Relaxed structures from a DFT study of VCp2 adsorbed on bare Cu(111)

They can include metastable forms and reference structures, such as a clean host or a free molecule. Learned potentials proposed many of the starting structures, and made any amorphous part.

A slab (C10Cu64H10V, net moment 3 μB), relaxed in r2SCAN+rVV10 with the first 32 atoms held:
85
Lattice="10.07 0 0 -5.035 8.7209 0 0 0 27" pbc="T T F"
Cu 0 1.454 5
Cu 2.518 1.454 5
Cu 5.035 1.454 5
Cu 7.553 1.454 5
Cu -1.259 3.634 5
Cu 1.259 3.634 5
Cu 3.776 3.634 5
Cu 6.294 3.634 5
Cu -2.518 5.814 5
Cu 0 5.814 5
Cu 2.518 5.814 5
Cu 5.035 5.814 5
Cu -3.776 7.994 5
Cu -1.259 7.994 5
Cu 1.259 7.994 5
Cu 3.776 7.994 5
Cu 1.259 0.727 7.056
Cu 3.776 0.727 7.056
Cu 6.294 0.727 7.056
Cu 8.811 0.727 7.056
Cu 0 2.907 7.056
Cu 2.518 2.907 7.056
Cu 5.035 2.907 7.056
Cu 7.553 2.907 7.056
Cu -1.259 5.087 7.056
Cu 1.259 5.087 7.056
Cu 3.776 5.087 7.056
Cu 6.294 5.087 7.056
Cu -2.518 7.267 7.056
Cu 0 7.267 7.056
Cu 2.518 7.267 7.056
Cu 5.035 7.267 7.056
Cu 2.478 0.021 9.096
Cu 4.996 0.024 9.1
Cu 7.516 0.025 9.1
Cu 10.034 0.021 9.094
Cu 1.222 2.205 9.089
Cu 3.741 2.201 9.099
Cu 6.257 2.201 9.127
Cu 8.771 2.199 9.1
Cu -0.036 4.383 9.092
Cu 2.477 4.384 9.091
Cu 5 4.381 9.099
Cu 7.512 4.382 9.101
Cu -1.294 6.561 9.093
Cu 1.221 6.561 9.092
Cu 3.736 6.56 9.089
Cu 6.256 6.564 9.096
Cu -0.035 1.478 11.12
Cu 2.459 1.479 11.122
Cu 4.969 1.474 11.142
Cu 7.525 1.469 11.148
Cu -1.295 3.668 11.112
Cu 1.211 3.662 11.13
Cu 3.715 3.669 11.11
Cu 6.243 3.681 11.143
Cu -0.047 5.841 11.131
Cu 2.469 5.842 11.13
Cu -2.564 5.852 11.123
Cu 4.983 5.852 11.122
Cu -3.825 8.022 11.136
Cu -1.315 8.016 11.123
Cu 1.211 8.009 11.111
Cu 3.737 8.012 11.12
C 6.041 0.997 13.872
H 8.281 1.019 13.864
C 7.349 1.567 13.853
H 4.021 1.959 13.925
C 5.096 2.063 13.892
C 7.21 2.986 13.868
C 5.819 3.293 13.89
H -2.051 3.703 13.873
H 5.387 4.283 13.921
H 0.774 8.662 13.879
V 6.333 2.167 15.793
C 6.107 0.974 17.701
H 8.338 1.006 17.662
C 7.405 1.548 17.686
H 4.086 1.922 17.731
C 5.16 2.031 17.722
C 7.261 2.96 17.697
C 5.873 3.259 17.72
H -2.005 3.68 17.684
H 5.437 4.246 17.727
H 0.844 8.64 17.692

A slab (C10Cu64H10V, net moment 3 μB), relaxed in r2SCAN+rVV10 with the first 32 atoms held:
85
Lattice="10.07 0 0 -5.035 8.7209 0 0 0 27" pbc="T T F"
Cu 0 1.454 5
Cu 2.518 1.454 5
Cu 5.035 1.454 5
Cu 7.553 1.454 5
Cu -1.259 3.634 5
Cu 1.259 3.634 5
Cu 3.776 3.634 5
Cu 6.294 3.634 5
Cu -2.518 5.814 5
Cu 0 5.814 5
Cu 2.518 5.814 5
Cu 5.035 5.814 5
Cu -3.776 7.994 5
Cu -1.259 7.994 5
Cu 1.259 7.994 5
Cu 3.776 7.994 5
Cu 1.259 0.727 7.056
Cu 3.776 0.727 7.056
Cu 6.294 0.727 7.056
Cu 8.811 0.727 7.056
Cu 0 2.907 7.056
Cu 2.518 2.907 7.056
Cu 5.035 2.907 7.056
Cu 7.553 2.907 7.056
Cu -1.259 5.087 7.056
Cu 1.259 5.087 7.056
Cu 3.776 5.087 7.056
Cu 6.294 5.087 7.056
Cu -2.518 7.267 7.056
Cu 0 7.267 7.056
Cu 2.518 7.267 7.056
Cu 5.035 7.267 7.056
Cu 2.481 0.02 9.1
Cu 4.997 0.017 9.111
Cu 7.514 0.021 9.1
Cu 10.032 0.024 9.088
Cu 1.219 2.2 9.088
Cu 3.738 2.202 9.094
Cu 6.258 2.201 9.096
Cu 8.776 2.199 9.091
Cu -0.038 4.383 9.1
Cu 2.481 4.379 9.092
Cu 4.998 4.382 9.098
Cu 7.516 4.381 9.096
Cu -1.292 6.565 9.112
Cu 1.218 6.563 9.109
Cu 3.741 6.563 9.092
Cu 6.256 6.562 9.094
Cu -0.047 1.48 11.13
Cu 2.463 1.49 11.121
Cu 4.988 1.496 11.116
Cu 7.51 1.485 11.123
Cu -1.309 3.651 11.12
Cu 1.217 3.651 11.119
Cu 3.729 3.66 11.135
Cu 6.245 3.661 11.135
Cu -2.579 5.833 11.114
Cu -0.043 5.822 11.144
Cu 2.487 5.832 11.111
Cu 4.988 5.841 11.135
Cu -3.836 8.022 11.12
Cu -1.324 8.033 11.144
Cu 1.227 8.027 11.138
Cu 3.738 8.022 11.122
H 5.498 0.762 13.939
H 0.671 5.127 13.895
H -1.93 5.837 13.86
C 0.288 6.137 13.88
C -1.086 6.513 13.868
C 1.07 7.331 13.91
H 2.149 7.381 13.94
C -1.155 7.937 13.885
C 0.179 8.441 13.914
H -2.059 8.529 13.904
V -0.169 7.241 15.81
H 0.611 5.059 17.678
H -1.981 5.773 17.66
C 0.231 6.069 17.702
C -1.138 6.446 17.692
C 1.012 7.254 17.739
H 2.09 7.303 17.748
C -1.203 7.864 17.723
H -2.104 8.458 17.717
H 5.447 0.683 17.773
C 0.126 8.363 17.752

A slab (C10Cu64H10V, net moment 3 μB), relaxed in r2SCAN+rVV10 with the first 32 atoms held:
85
Lattice="10.07 0 0 -5.035 8.7209 0 0 0 27" pbc="T T F"
Cu 0 1.454 5
Cu 2.518 1.454 5
Cu 5.035 1.454 5
Cu 7.553 1.454 5
Cu -1.259 3.634 5
Cu 1.259 3.634 5
Cu 3.776 3.634 5
Cu 6.294 3.634 5
Cu -2.518 5.814 5
Cu 0 5.814 5
Cu 2.518 5.814 5
Cu 5.035 5.814 5
Cu -3.776 7.994 5
Cu -1.259 7.994 5
Cu 1.259 7.994 5
Cu 3.776 7.994 5
Cu 1.259 0.727 7.056
Cu 3.776 0.727 7.056
Cu 6.294 0.727 7.056
Cu 8.811 0.727 7.056
Cu 0 2.907 7.056
Cu 2.518 2.907 7.056
Cu 5.035 2.907 7.056
Cu 7.553 2.907 7.056
Cu -1.259 5.087 7.056
Cu 1.259 5.087 7.056
Cu 3.776 5.087 7.056
Cu 6.294 5.087 7.056
Cu -2.518 7.267 7.056
Cu 0 7.267 7.056
Cu 2.518 7.267 7.056
Cu 5.035 7.267 7.056
Cu 2.478 0.021 9.088
Cu 4.997 0.022 9.094
Cu 7.516 0.022 9.096
Cu 10.035 0.021 9.09
Cu 1.221 2.203 9.1
Cu 3.739 2.2 9.092
Cu 6.256 2.202 9.098
Cu 8.774 2.201 9.096
Cu -0.035 4.385 9.11
Cu 2.477 4.385 9.109
Cu 5 4.382 9.092
Cu 7.514 4.382 9.094
Cu -1.295 6.562 9.1
Cu 1.221 6.557 9.113
Cu 3.737 6.562 9.1
Cu 6.256 6.566 9.088
Cu -0.049 1.474 11.123
Cu 2.473 1.474 11.123
Cu 4.987 1.481 11.134
Cu 7.504 1.481 11.135
Cu 1.212 3.645 11.137
Cu -1.321 3.653 11.114
Cu 3.744 3.652 11.113
Cu 6.246 3.66 11.135
Cu -2.577 5.842 11.12
Cu -0.067 5.849 11.145
Cu 2.488 5.848 11.145
Cu 4.999 5.842 11.12
Cu -3.823 8.021 11.13
Cu -1.315 8.032 11.119
Cu 1.21 8.037 11.114
Cu 3.736 8.03 11.12
H 1.099 7.524 13.844
H 2.618 3.436 13.945
C 0.525 4.223 13.92
C 1.947 4.282 13.915
C 0.027 5.559 13.882
C 2.332 5.655 13.874
H -1.014 5.85 13.901
H 3.345 6.031 13.888
C 1.144 6.443 13.859
H -0.075 3.324 13.954
V 1.199 5.287 15.808
H 1.295 7.628 17.644
C 1.872 4.34 17.749
C 0.453 4.398 17.749
C 2.365 5.67 17.708
C 0.07 5.764 17.709
H 3.404 5.962 17.691
H -0.942 6.138 17.693
C 1.251 6.55 17.683
H 2.471 3.442 17.769
H -0.216 3.551 17.77

A slab (C10Cu64H10V, net moment 3 μB), relaxed in rev-vdW-DF2 with the first 32 atoms held:
85
Lattice="10.204 0 0 -5.102 8.8369 0 0 0 27.3591" pbc="T T F"
Cu 0 1.473 5.066
Cu 2.551 1.473 5.066
Cu 5.102 1.473 5.066
Cu 7.653 1.473 5.066
Cu -1.276 3.682 5.066
Cu 1.276 3.682 5.066
Cu 3.826 3.682 5.066
Cu 6.378 3.682 5.066
Cu -2.551 5.891 5.066
Cu 0 5.891 5.066
Cu 2.551 5.891 5.066
Cu 5.102 5.891 5.066
Cu -3.826 8.1 5.066
Cu -1.276 8.1 5.066
Cu 1.276 8.1 5.066
Cu 3.826 8.1 5.066
Cu 1.276 0.737 7.15
Cu 3.826 0.737 7.15
Cu 6.378 0.737 7.15
Cu 8.928 0.737 7.15
Cu 0 2.946 7.15
Cu 2.551 2.946 7.15
Cu 5.102 2.946 7.15
Cu 7.653 2.946 7.15
Cu -1.276 5.155 7.15
Cu 1.276 5.155 7.15
Cu 3.826 5.155 7.15
Cu 6.378 5.155 7.15
Cu -2.551 7.364 7.15
Cu 0 7.364 7.15
Cu 2.552 7.364 7.15
Cu 5.102 7.364 7.15
Cu 2.516 0.019 9.215
Cu 5.067 0.021 9.217
Cu 7.621 0.021 9.217
Cu 10.172 0.019 9.214
Cu 1.243 2.231 9.21
Cu 3.794 2.228 9.217
Cu 6.344 2.228 9.235
Cu 8.895 2.228 9.216
Cu -0.031 4.439 9.213
Cu 2.515 4.439 9.212
Cu 5.069 4.438 9.216
Cu 7.619 4.439 9.217
Cu -1.308 6.646 9.213
Cu 1.242 6.645 9.213
Cu 3.792 6.646 9.211
Cu 6.343 6.649 9.216
Cu -0.032 1.495 11.272
Cu 2.503 1.496 11.274
Cu 5.048 1.491 11.283
Cu 7.627 1.49 11.283
Cu -1.308 3.711 11.262
Cu 1.235 3.706 11.281
Cu 3.778 3.711 11.264
Cu 6.336 3.719 11.279
Cu -2.591 5.921 11.274
Cu -0.04 5.915 11.281
Cu 2.511 5.915 11.281
Cu 5.059 5.921 11.275
Cu -3.868 8.125 11.284
Cu -1.322 8.12 11.274
Cu 1.236 8.116 11.263
Cu 3.792 8.118 11.272
C 6.421 0.952 14.166
H 4.211 1.366 14.198
H 8.59 1.544 14.174
C 5.232 1.744 14.183
C 7.542 1.838 14.169
C 5.619 3.12 14.204
C 7.046 3.179 14.195
H 4.944 3.974 14.226
H 7.65 4.083 14.211
H 1.364 8.701 14.155
V 6.387 2.137 16.093
C 6.46 0.898 17.983
H 4.256 1.315 18.016
H 8.626 1.483 17.953
C 5.277 1.691 18.012
C 7.58 1.779 17.979
C 5.665 3.061 18.026
C 7.089 3.116 18.006
H 4.993 3.916 18.043
H 7.694 4.019 18.004
H 1.4 8.648 17.96

A slab (C10Cu64H10V, net moment 2.9 μB), relaxed in vdW-DF2 with the first 32 atoms held:
85
Lattice="10.6168 0 0 -5.3084 9.1944 0 0 0 28.4661" pbc="T T F"
Cu 0 1.533 5.271
Cu 2.655 1.533 5.271
Cu 5.308 1.533 5.271
Cu 7.963 1.533 5.271
Cu -1.327 3.831 5.271
Cu 1.327 3.831 5.271
Cu 3.981 3.831 5.271
Cu 6.636 3.831 5.271
Cu -2.655 6.13 5.271
Cu 0 6.13 5.271
Cu 2.655 6.13 5.271
Cu 5.308 6.13 5.271
Cu -3.981 8.428 5.271
Cu -1.327 8.428 5.271
Cu 1.327 8.428 5.271
Cu 3.981 8.428 5.271
Cu 1.327 0.766 7.439
Cu 3.981 0.766 7.439
Cu 6.636 0.766 7.439
Cu 9.289 0.766 7.439
Cu 0 3.065 7.439
Cu 2.655 3.065 7.439
Cu 5.308 3.065 7.439
Cu 7.963 3.065 7.439
Cu -1.327 5.363 7.439
Cu 1.327 5.363 7.439
Cu 3.981 5.363 7.439
Cu 6.636 5.363 7.439
Cu -2.655 7.662 7.439
Cu 0 7.662 7.439
Cu 2.655 7.662 7.439
Cu 5.308 7.662 7.439
Cu 2.63 0.013 9.59
Cu 5.284 0.011 9.587
Cu 7.941 0.011 9.586
Cu 10.595 0.013 9.588
Cu 1.304 2.313 9.587
Cu 3.956 2.312 9.587
Cu 6.613 2.312 9.593
Cu 9.269 2.312 9.586
Cu -0.021 4.612 9.588
Cu 2.629 4.612 9.588
Cu 5.284 4.612 9.587
Cu 7.941 4.612 9.588
Cu -1.35 6.909 9.589
Cu 1.304 6.907 9.588
Cu 3.958 6.908 9.587
Cu 6.612 6.91 9.59
Cu -0.019 1.545 11.744
Cu 2.629 1.546 11.746
Cu 5.279 1.543 11.733
Cu 7.948 1.541 11.731
Cu -1.346 3.847 11.736
Cu 1.304 3.844 11.75
Cu 3.954 3.847 11.737
Cu 6.611 3.851 11.733
Cu -2.677 6.145 11.745
Cu -0.022 6.143 11.749
Cu 2.632 6.143 11.75
Cu 5.284 6.145 11.746
Cu -1.352 8.44 11.745
Cu 1.304 8.438 11.737
Cu 3.961 8.438 11.744
Cu -4.005 8.442 11.75
C 6.579 1.046 15.141
H 8.802 1.326 15.105
C 7.815 1.763 15.129
C 7.515 3.161 15.14
H 8.236 3.965 15.12
H 1.159 9.167 15.121
H 4.459 1.774 15.152
C 5.514 2.001 15.155
C 6.094 3.308 15.155
H 5.552 4.241 15.15
V 6.724 2.247 17.125
C 6.626 1.031 19.104
H 8.847 1.315 19.083
C 7.86 1.75 19.092
H 4.507 1.754 19.137
C 5.561 1.982 19.121
C 7.558 3.146 19.101
C 6.137 3.289 19.119
H 8.277 3.95 19.1
H 5.595 4.221 19.134
H 1.209 9.152 19.106

The free adsorbate (C10H10V, net moment 3 μB), relaxed in rev-vdW-DF2:
21
C10H10V
V 0 0.001 0.001
C -1.112 1.468 -1.313
C -0.975 0.242 -2.026
C 0.415 0 -2.222
C 1.137 1.077 -1.631
C 0.193 1.984 -1.07
H -2.048 1.928 -1.007
H -1.788 -0.398 -2.359
H 0.849 -0.857 -2.732
H 2.219 1.186 -1.611
H 0.428 2.907 -0.544
C 0.555 -1.906 1.082
C -0.836 -1.668 1.276
C -0.978 -0.444 1.991
C 0.326 0.075 2.237
C 1.273 -0.828 1.676
H 0.992 -2.759 0.567
H -1.647 -2.308 0.937
H -1.916 0.015 2.292
H 0.557 1 2.76
H 2.354 -0.714 1.695

The free adsorbate (C10H10V, net moment 3 μB), relaxed in vdW-DF2:
21
C10H10V
V -0.002 -0.003 -0.002
C -1.115 1.51 -1.374
C -0.983 0.282 -2.092
C 0.41 0.035 -2.291
C 1.139 1.11 -1.696
C 0.196 2.021 -1.129
H -2.042 1.973 -1.075
H -1.792 -0.344 -2.432
H 0.836 -0.811 -2.807
H 2.212 1.218 -1.683
H 0.433 2.938 -0.612
C 0.563 -1.945 1.147
C -0.833 -1.712 1.341
C -0.98 -0.483 2.053
C 0.325 0.044 2.3
C 1.278 -0.86 1.74
H 1.001 -2.795 0.648
H -1.634 -2.355 1.014
H -1.913 -0.034 2.358
H 0.55 0.96 2.823
H 2.351 -0.747 1.767
